Relaxed structures: Pbam Y4C5(010) on Fm-3m Au(110)

5 cells of Y4C5(010) on 10 of Au(110), with [10-2] along [1-1-2]; the film is strained by +3.2% and −3.6% in the plane and +0.1% along its normal. The learned potential PET-MAD placed the film on the substrate, for up to three pairs of terminations. DFT then relaxed up to 6 Å on each side of the interface, with the rest of the substrate held and the rest of the film rigid, and the same atoms of each slab alone.

The interface (80 Au, 50 C and 40 Y atoms), relaxed in r2SCAN+rVV10:
170
Lattice="5.8147 8.2232 0 -11.6294 4.1116 0 0 0 35.84" pbc="T T F"
Au -4.355 2.052 6.761
Au -1.447 2.052 6.761
Au -10.17 6.164 6.761
Au -7.262 6.164 6.761
Au -4.355 6.164 6.761
Au -1.447 6.164 6.761
Au 1.46 6.164 6.761
Au -7.262 10.275 6.761
Au -4.355 10.275 6.761
Au -1.447 10.275 6.761
Au -8.717 4.108 8.02
Au -5.81 4.108 8.02
Au -2.903 4.108 8.02
Au 0.005 4.108 8.02
Au -8.717 8.22 8.02
Au -5.81 8.22 8.02
Au -2.903 8.219 8.02
Au 0.005 8.22 8.02
Au 2.912 8.22 8.02
Au -5.81 12.331 8.02
Au -4.357 2.054 9.604
Au -1.45 2.054 9.604
Au -10.172 6.166 9.604
Au -7.264 6.166 9.604
Au -4.357 6.166 9.604
Au -1.45 6.166 9.604
Au 1.458 6.166 9.604
Au -7.264 10.278 9.604
Au -4.357 10.278 9.604
Au -1.45 10.278 9.604
Au 0.002 0.001 11.018
Au -8.72 4.112 11.018
Au -5.813 4.112 11.018
Au -2.906 4.112 11.018
Au 0.002 4.112 11.018
Au 2.909 4.112 11.018
Au -5.813 8.224 11.018
Au -2.906 8.224 11.018
Au 0.001 8.224 11.018
Au 2.909 8.224 11.018
Au -1.473 10.257 12.436
Au -4.412 2.025 12.454
Au -1.499 2.153 12.453
Au 1.488 2.223 12.493
Au -4.465 6.043 12.5
Au -1.478 6.003 12.492
Au 1.456 6.172 12.51
Au -7.225 10.313 12.467
Au -4.353 10.237 12.578
Au -7.217 6.44 12.676
Au -0.069 0.215 13.738
Au -8.744 4.314 13.694
Au -5.966 4.101 13.909
Au -3.083 7.88 13.854
Au -0.231 8.081 13.889
Au -2.989 3.922 14.014
Au 2.82 8.315 13.963
Au 0.144 4.075 14.094
Au 3.121 4.423 14.132
Au -5.721 8.47 14.332
Au -2.356 10.116 15.071
Au -4.877 1.882 15.257
Au -1.423 2.033 15.42
Au -1.511 5.887 15.397
Au 1.448 6.363 15.49
Au -9.652 6.539 15.518
Au 4.515 6.67 15.464
Au -4.428 5.512 15.676
Au -4.41 11.801 15.855
Au -7.644 4.81 16.192
Au -6.361 7.064 16.698
Au -3.17 7.69 16.733
Au -3.308 3.285 17.035
Au 0.082 4.139 16.951
Au 3.212 4.705 17.009
Au -0.424 7.973 16.993
Au -5.093 9.496 17.032
Au 2.659 8.632 17.096
Au -6.706 2.418 17.209
Au 0.356 1.39 17.503
Y -5.604 4.79 18.521
Y -2.08 5.611 18.485
Y 4.785 7.203 18.489
Y -9.136 3.862 18.576
Y 1.352 6.401 18.578
C -3.529 3.719 19.132
C -0.066 4.459 19.144
C -4.688 10.152 19.132
C -6.989 2.845 19.243
C 3.411 5.209 19.151
Y -1.475 2.392 19.445
Y 2.004 3.173 19.419
Y -2.525 8.964 19.433
Y 0.963 9.789 19.441
Y -6.089 8.13 19.482
C -9.239 4.963 20.879
C -5.761 5.853 20.872
C -2.257 6.656 20.86
C 1.23 7.458 20.896
C 4.687 8.225 20.875
Y -7.115 3.35 21.428
Y -3.635 4.205 21.369
Y -0.163 4.988 21.381
Y 3.315 5.79 21.378
Y -4.82 10.73 21.368
C -5.044 2.173 21.774
C -1.597 2.984 21.779
C 1.881 3.779 21.754
C -6.25 8.741 21.789
C -2.748 9.56 21.766
C -9.156 4.595 22.148
C -5.663 5.43 22.13
C -2.176 6.257 22.126
C 4.795 7.878 22.146
C 1.312 7.063 22.159
Y 0.408 1.694 22.632
Y -7.728 6.635 22.628
Y -4.236 7.465 22.632
Y -0.743 8.279 22.631
Y 2.743 9.102 22.633
C -5.152 2.301 23.093
C -1.681 3.13 23.099
C 1.802 3.934 23.074
C -6.337 8.888 23.109
C -2.84 9.705 23.085
Y -8.977 3.916 24.467
Y -5.489 4.738 24.467
Y -2 5.561 24.467
Y 1.489 6.383 24.467
Y 4.978 7.205 24.467
C 0.555 0.971 24.994
C -7.586 5.905 24.994
C -4.097 6.727 24.994
C -0.608 7.55 24.994
C 2.881 8.372 24.994
Y -1.561 2.174 25.428
Y 1.928 2.996 25.428
Y -6.213 7.93 25.428
Y -2.724 8.752 25.428
Y 0.765 9.575 25.428
C -5.311 3.696 26.86
C -1.823 4.518 26.86
C 1.666 5.34 26.86
C -6.474 10.274 26.86
C -2.986 11.097 26.86
Y -10.938 4.477 27.408
Y -7.449 5.3 27.408
Y -3.96 6.122 27.408
Y -0.471 6.944 27.408
Y 3.017 7.767 27.408
C -1.385 1.632 27.735
C -9.526 6.566 27.735
C -6.037 7.388 27.735
C -2.548 8.21 27.735
C 0.941 9.033 27.735
C -8.91 3.195 28.142
C -5.421 4.018 28.142
C -1.932 4.84 28.142
C 1.556 5.662 28.142
C -6.584 10.596 28.142
Y -3.371 2.836 28.61
Y 0.118 3.658 28.61
Y -8.023 8.592 28.61
Y -4.534 9.415 28.61
Y -1.045 10.237 28.61
C -1.235 1.646 29.024
C -9.376 6.58 29.024
C -5.887 7.402 29.024
C -2.398 8.224 29.024
C 1.091 9.047 29.024

The strained slab of Pbam Y4C5(010) alone (50 C and 40 Y atoms), relaxed in r2SCAN+rVV10:
90
Lattice="5.8147 8.2232 0 -11.6294 4.1116 0 0 0 24" pbc="T T F"
Y -9.111 3.803 6.788
Y -5.623 4.625 6.788
Y -2.134 5.447 6.788
Y 1.355 6.27 6.788
Y 4.844 7.092 6.788
C -7.026 2.763 7.253
C -3.537 3.586 7.253
C -0.049 4.408 7.253
C 3.44 5.231 7.253
C -4.7 10.164 7.253
Y -1.437 2.397 7.644
Y 2.052 3.22 7.644
Y -6.089 8.154 7.644
Y -2.6 8.976 7.644
Y 0.889 9.798 7.644
C -9.242 4.752 9.015
C -5.753 5.575 9.015
C -2.264 6.397 9.015
C 1.224 7.219 9.015
C 4.713 8.042 9.015
Y -7.142 3.349 9.597
Y -3.653 4.171 9.597
Y -0.164 4.993 9.597
Y 3.324 5.816 9.597
Y -4.816 10.75 9.597
C -5.076 2.103 9.955
C -1.587 2.926 9.955
C 1.902 3.748 9.955
C -6.239 8.682 9.955
C -2.75 9.504 9.955
C -9.161 4.622 10.342
C -5.673 5.444 10.342
C -2.184 6.266 10.342
C 1.305 7.089 10.342
C 4.794 7.911 10.342
Y 0.417 1.684 10.77
Y -7.724 6.618 10.77
Y -4.235 7.44 10.77
Y -0.746 8.262 10.77
Y 2.743 9.085 10.77
C -5.171 2.439 11.24
C -1.683 3.261 11.24
C 1.806 4.083 11.24
C -6.334 9.017 11.24
C -2.846 9.84 11.24
Y -8.986 3.98 12.639
Y -5.497 4.802 12.639
Y -2.008 5.625 12.639
Y 1.48 6.447 12.639
Y 4.969 7.269 12.639
C 0.546 1.035 13.166
C -7.594 5.969 13.166
C -4.106 6.792 13.166
C -0.617 7.614 13.166
C 2.872 8.436 13.166
Y -1.569 2.238 13.599
Y 1.919 3.06 13.599
Y -6.221 7.994 13.599
Y -2.732 8.816 13.599
Y 0.756 9.639 13.599
C -5.32 3.76 15.031
C -1.831 4.582 15.031
C 1.658 5.404 15.031
C -6.483 10.338 15.031
C -2.994 11.161 15.031
Y -10.947 4.542 15.579
Y -7.458 5.364 15.579
Y -3.969 6.186 15.579
Y -0.48 7.008 15.579
Y 3.009 7.831 15.579
C -1.394 1.696 15.906
C -9.534 6.63 15.906
C -6.046 7.452 15.906
C -2.557 8.274 15.906
C 0.932 9.097 15.906
C -8.919 3.259 16.313
C -5.43 4.082 16.313
C -1.941 4.904 16.313
C 1.548 5.726 16.313
C -6.593 10.66 16.313
Y -3.379 2.9 16.782
Y 0.11 3.722 16.782
Y -8.031 8.656 16.782
Y -4.542 9.479 16.782
Y -1.053 10.301 16.782
C -1.244 1.71 17.195
C -9.384 6.644 17.195
C -5.896 7.466 17.195
C -2.407 8.289 17.195
C 1.082 9.111 17.195

The interface (80 Au, 50 C and 40 Y atoms), relaxed in r2SCAN+rVV10:
170
Lattice="5.8147 8.2232 0 -11.6294 4.1116 0 0 0 35.84" pbc="T T F"
Au -4.355 2.052 6.799
Au -1.447 2.052 6.799
Au -10.17 6.164 6.799
Au -7.262 6.164 6.799
Au -4.355 6.164 6.799
Au -1.447 6.164 6.799
Au 1.46 6.164 6.799
Au -7.262 10.275 6.799
Au -4.355 10.275 6.799
Au -1.447 10.275 6.799
Au -8.717 4.108 8.057
Au -5.81 4.108 8.057
Au -2.903 4.108 8.057
Au 0.005 4.108 8.057
Au -8.717 8.22 8.057
Au -5.81 8.22 8.057
Au -2.903 8.219 8.057
Au 0.005 8.22 8.057
Au 2.912 8.22 8.057
Au -5.81 12.331 8.057
Au -4.357 2.054 9.641
Au -1.45 2.054 9.641
Au -10.172 6.166 9.641
Au -7.264 6.166 9.641
Au -4.357 6.166 9.641
Au -1.45 6.166 9.641
Au 1.458 6.166 9.641
Au -7.264 10.278 9.641
Au -4.357 10.278 9.641
Au -1.45 10.278 9.641
Au 0.002 0.001 11.056
Au -8.72 4.112 11.056
Au -5.813 4.112 11.056
Au -2.906 4.112 11.056
Au 0.002 4.112 11.056
Au 2.909 4.112 11.056
Au -5.813 8.224 11.056
Au -2.906 8.224 11.056
Au 0.001 8.224 11.056
Au 2.909 8.224 11.056
Au -1.444 1.987 12.473
Au -4.31 2.075 12.54
Au -10.172 6.124 12.467
Au -7.314 6.166 12.544
Au -4.406 6.226 12.542
Au -1.448 6.183 12.474
Au 4.246 6.284 12.484
Au 1.42 6.266 12.556
Au -4.299 10.196 12.55
Au -1.408 10.208 12.588
Au -0.15 4.027 13.783
Au -6.058 8.376 13.809
Au -8.752 3.977 13.923
Au -5.856 4.116 13.936
Au -2.994 4.222 13.941
Au 2.715 4.217 13.937
Au -2.748 8.034 14.048
Au 0.261 8.362 14.085
Au 3.194 8.546 14.246
Au -5.885 11.398 14.526
Au 0.819 1.596 15.081
Au -0.917 6.223 15.326
Au -7.919 6.237 15.396
Au -4.901 6.507 15.371
Au 2.001 6.507 15.513
Au -4.488 2.275 15.707
Au -1.518 10.032 15.656
Au -4.359 9.412 15.831
Au -1.672 2.545 15.877
Au -7.205 9.339 16.184
Au 0.873 4.184 16.291
Au -9.274 3.676 16.585
Au -6.231 4.265 16.628
Au -2.999 4.868 16.567
Au 5.23 8.39 17.028
Au -0.443 8.207 17.331
Au 2.421 8.685 17.373
Au -3.431 7.658 17.633
Au -10.023 6.251 17.811
Au -6.705 7.112 17.761
Y 2.617 5.18 18.499
C -3.001 5.782 18.53
C 3.955 7.669 18.536
C -9.726 4.25 18.585
Y -0.789 4.3 18.575
C -6.405 5.038 18.56
C 0.299 6.783 18.604
Y -5.483 10.024 18.586
Y -4.179 3.277 18.752
Y -1.811 10.654 18.767
C 4.104 7.093 19.726
C -9.753 3.729 19.795
C -6.346 4.548 19.787
C -2.908 5.332 19.783
C 0.57 6.256 19.761
C -7.111 8.396 19.827
C -2.014 2.66 19.854
C 1.279 3.53 19.87
C -3.464 9.222 19.915
Y -0.243 0.879 20.229
C 0.312 10.16 20.163
Y -8.392 5.818 20.304
Y -4.974 6.565 20.28
Y -1.607 7.387 20.299
Y 1.955 8.261 20.307
C -2.484 2.112 20.923
C -0.467 9.466 20.933
C 1.117 2.982 21.04
C -7.032 7.909 21.031
C -3.791 8.687 21.044
Y -2.715 4.522 22.045
Y 0.775 5.351 22.042
Y 4.277 6.193 21.985
Y -6.181 3.724 22.064
Y -3.849 11.113 22.053
C -8.264 4.857 22.622
C -4.796 5.652 22.63
C -1.329 6.476 22.62
C 2.162 7.325 22.587
C 5.679 8.143 22.577
Y -2.236 1.058 23.18
Y 1.262 1.887 23.19
Y -6.883 6.836 23.195
Y -3.446 7.63 23.204
Y 0.034 8.455 23.185
C -6.036 2.632 24.501
C -2.547 3.454 24.501
C 0.942 4.277 24.501
C -7.199 9.21 24.501
C -3.71 10.033 24.501
Y -8.145 4.139 24.991
Y -4.657 4.962 24.991
Y -1.168 5.784 24.991
Y 2.321 6.606 24.991
Y -5.819 11.54 24.991
C -10.187 5.345 25.464
C -6.698 6.167 25.464
C -3.209 6.99 25.464
C 0.28 7.812 25.464
C 3.768 8.634 25.464
C -6.132 2.923 25.803
C -2.643 3.745 25.803
C 0.846 4.567 25.803
C -7.295 9.501 25.803
C -3.806 10.324 25.803
Y -4.071 1.672 26.154
Y -0.582 2.494 26.154
Y -8.722 7.428 26.154
Y -5.233 8.251 26.154
Y -1.745 9.073 26.154
C -10.085 5.198 26.792
C -6.596 6.021 26.792
C -3.107 6.843 26.792
C 0.382 7.665 26.792
C 3.871 8.487 26.792
Y -6.316 3.495 28.09
Y -2.827 4.318 28.09
Y 0.662 5.14 28.09
Y 4.151 5.962 28.09
Y -3.99 10.896 28.09
C -4.2 2.302 28.478
C -0.711 3.125 28.478
C 2.777 3.947 28.478
C -5.363 8.881 28.478
C -1.874 9.703 28.478
Y -2.081 1.258 28.987
Y 1.407 2.08 28.987
Y -6.733 7.014 28.987
Y -3.244 7.836 28.987
Y 0.245 8.659 28.987

The strained slab of Pbam Y4C5(010) alone (50 C and 40 Y atoms), relaxed in r2SCAN+rVV10:
90
Lattice="5.8147 8.2232 0 -11.6294 4.1116 0 0 0 24" pbc="T T F"
C -6.67 3.936 6.837
C -3.181 4.76 6.837
C 0.308 5.582 6.837
C 3.796 6.404 6.837
C -4.344 11.338 6.837
Y -4.445 2.827 7.136
Y -0.956 3.649 7.136
Y 2.533 4.471 7.135
Y -5.607 9.406 7.137
Y -2.119 10.227 7.135
C -2.366 1.694 7.811
C 1.123 2.517 7.81
C -7.018 7.451 7.811
C -3.528 8.273 7.811
C -0.04 9.096 7.811
C -6.287 4.177 8.056
C -2.798 4.999 8.056
C 0.69 5.821 8.057
C 4.179 6.644 8.056
C -3.962 11.577 8.057
Y -0.265 0.394 8.43
Y -8.406 5.327 8.429
Y -4.917 6.15 8.429
Y -1.428 6.973 8.43
Y 2.061 7.794 8.429
C -2.419 2.145 9.044
C 1.07 2.967 9.044
C -7.071 7.901 9.045
C -3.582 8.724 9.044
C -0.093 9.546 9.044
Y -6.129 3.557 10.396
Y -2.64 4.379 10.396
Y 0.849 5.201 10.396
Y -7.292 10.135 10.396
Y -3.803 10.957 10.396
C -8.264 4.759 10.795
C -4.776 5.581 10.795
C -1.287 6.404 10.795
C 2.202 7.226 10.795
C 5.691 8.049 10.795
Y -2.214 0.982 11.354
Y 1.275 1.804 11.353
Y -6.865 6.738 11.354
Y -3.376 7.561 11.354
Y 0.112 8.383 11.354
C -6.02 2.587 12.716
C -2.531 3.409 12.716
C 0.958 4.231 12.716
C -7.183 9.165 12.716
C -3.694 9.988 12.716
Y -8.13 4.095 13.206
Y -4.641 4.917 13.206
Y -1.152 5.739 13.206
Y 2.337 6.561 13.206
Y -5.804 11.495 13.206
C -10.171 5.3 13.679
C -6.682 6.122 13.679
C -3.193 6.945 13.679
C 0.296 7.767 13.679
C 3.784 8.589 13.679
C -6.116 2.878 14.018
C -2.627 3.7 14.018
C 0.861 4.522 14.018
C -7.279 9.456 14.018
C -3.79 10.279 14.018
Y -4.055 1.627 14.369
Y -0.566 2.45 14.369
Y -8.706 7.383 14.369
Y -5.218 8.206 14.369
Y -1.729 9.028 14.369
C -10.069 5.153 15.007
C -6.58 5.976 15.007
C -3.091 6.798 15.007
C 0.398 7.62 15.007
C 3.887 8.443 15.007
Y -6.3 3.45 16.305
Y -2.811 4.273 16.305
Y 0.678 5.095 16.305
Y 4.167 5.917 16.305
Y -3.974 10.851 16.305
C -4.184 2.257 16.692
C -0.695 3.08 16.692
C -8.836 8.014 16.692
C -5.347 8.836 16.692
C -1.858 9.658 16.692
Y -2.065 1.213 17.202
Y 1.423 2.035 17.202
Y -6.717 6.969 17.202
Y -3.228 7.791 17.202
Y 0.26 8.614 17.202
